Relaxed structures: Fm-3m PbS(100) on Fd-3m ZnRh2O4(100)

2 cells of PbS(100) on 1 of ZnRh2O4(100), with [010] along [011]; the film is strained by +1.2% and +1.2% in the plane and −0.1% along its normal. The learned potential PET-MAD placed the film on the substrate, for up to three pairs of terminations. DFT then relaxed up to 6 Å on each side of the interface, with the rest of the substrate held and the rest of the film rigid, and the same atoms of each slab alone.

The interface (44 O, 16 Pb, 22 Rh, 16 S and 11 Zn atoms), relaxed in r2SCAN+rVV10:
109
Lattice="6.0143 0 0 0 6.0143 0 0 0 60.48" pbc="T T F"
O 1.665 3.435 7.051
Rh 0.313 4.628 7.397
O 4.829 5.679 7.505
Zn 2.681 2.93 8.502
O 6.008 1.282 9.425
O 0.009 4.556 9.389
Rh 1.445 5.937 9.421
Rh 4.527 5.96 9.376
O 2.981 1.316 9.464
O 2.994 4.582 9.524
Zn 5.99 2.848 10.509
O 1.644 0.003 11.479
O 4.38 0.005 11.474
Rh 3.003 1.497 11.535
Rh 3.007 4.51 11.546
O 1.618 3.003 11.626
O 4.376 3.005 11.629
Zn 6.002 0 12.596
O 3.007 1.62 13.583
O 3.007 4.395 13.583
O 0 1.62 13.747
Rh 1.504 3.007 13.665
Rh 4.511 3.007 13.665
O 0 4.395 13.747
Zn 3.007 0 14.728
O 1.388 3.007 15.709
O 4.627 3.007 15.709
Rh 0 1.504 15.791
Rh 0 4.511 15.791
O 1.388 0 15.873
O 4.627 0 15.873
Zn 3.007 3.007 16.854
O 0 1.388 17.836
O 0 4.627 17.836
Rh 1.504 0 17.918
Rh 4.511 0 17.918
O 3.007 1.388 18
O 3.007 4.627 18
Zn 0 3.007 18.981
O 1.62 0 19.962
O 4.395 0 19.962
Rh 3.007 1.504 20.044
Rh 3.007 4.511 20.044
O 1.62 3.007 20.126
O 4.395 3.007 20.126
Zn 0 0 21.107
O 3.007 1.62 22.088
O 3.007 4.395 22.088
Rh 1.504 3.007 22.17
Rh 4.511 3.007 22.17
O 0 1.62 22.252
O 0 4.395 22.252
Zn 3.007 0 23.234
O 1.388 3.007 24.215
O 4.627 3.007 24.215
Rh 0 1.504 24.297
Rh 0 4.511 24.297
O 1.388 0 24.379
O 4.627 0 24.379
Zn 3.007 2.996 25.372
O 0.003 1.372 26.334
O 0.007 4.621 26.343
Rh 1.511 6.01 26.43
Rh 4.507 6.01 26.41
O 3.003 1.381 26.515
O 2.995 4.637 26.507
Zn 0.124 2.982 27.483
O 4.427 5.992 28.406
O 1.685 5.986 28.49
Rh 3.081 1.495 28.595
O 1.7 2.964 28.633
O 4.485 2.987 28.615
Rh 3.101 4.424 28.57
Zn 0.085 5.767 29.424
O 3.225 1.671 30.537
Rh 4.257 3.357 30.688
O 5.234 5.041 30.864
Pb 1.297 2.896 31.493
Pb 4.208 0.314 32.521
S 1.065 0.515 32.74
S 3.625 3.544 32.838
Pb 1.209 0.534 35.504
S 4.262 0.463 35.652
S 1.137 3.426 35.716
Pb 4.325 3.428 35.708
S 1.211 0.437 38.575
Pb 4.218 0.437 38.575
Pb 1.211 3.444 38.575
S 4.218 3.444 38.575
Pb 1.211 0.437 41.543
S 4.218 0.437 41.543
S 1.211 3.444 41.543
Pb 4.218 3.444 41.543
S 1.211 0.437 44.51
Pb 4.218 0.437 44.51
Pb 1.211 3.444 44.51
S 4.218 3.444 44.51
Pb 1.211 0.437 47.478
S 4.218 0.437 47.478
S 1.211 3.444 47.478
Pb 4.218 3.444 47.478
S 1.22 0.429 50.625
Pb 4.224 0.437 50.588
Pb 1.217 3.444 50.588
S 4.228 3.436 50.625
S 4.234 0.407 53.349
S 1.227 3.414 53.349
Pb 1.2 0.439 53.384
Pb 4.207 3.446 53.384

The strained slab of Fm-3m PbS(100) alone (16 Pb and 16 S atoms), relaxed in r2SCAN+rVV10:
32
Lattice="6.0143 0 0 0 6.0143 0 0 0 34.56" pbc="T T F"
Pb 4.325 0.322 6.922
Pb 1.166 3.491 6.929
S 1.158 0.316 6.961
S 4.341 3.501 6.961
Pb 1.243 0.41 9.728
S 4.249 0.414 9.693
S 1.256 3.405 9.691
Pb 4.253 3.421 9.729
S 1.24 0.412 12.829
Pb 4.248 0.412 12.829
Pb 1.24 3.419 12.829
S 4.248 3.419 12.829
Pb 1.24 0.412 15.796
S 4.248 0.412 15.796
S 1.24 3.419 15.796
Pb 4.248 3.419 15.796
S 1.24 0.412 18.764
Pb 4.248 0.412 18.764
Pb 1.24 3.419 18.764
S 4.248 3.419 18.764
Pb 1.24 0.412 21.732
S 4.248 0.412 21.732
S 1.24 3.419 21.732
Pb 4.248 3.419 21.732
Pb 4.253 0.412 24.842
Pb 1.246 3.419 24.842
S 1.25 0.404 24.879
S 4.257 3.411 24.879
Pb 1.23 0.414 27.638
S 4.263 0.382 27.602
S 1.256 3.389 27.602
Pb 4.237 3.421 27.638
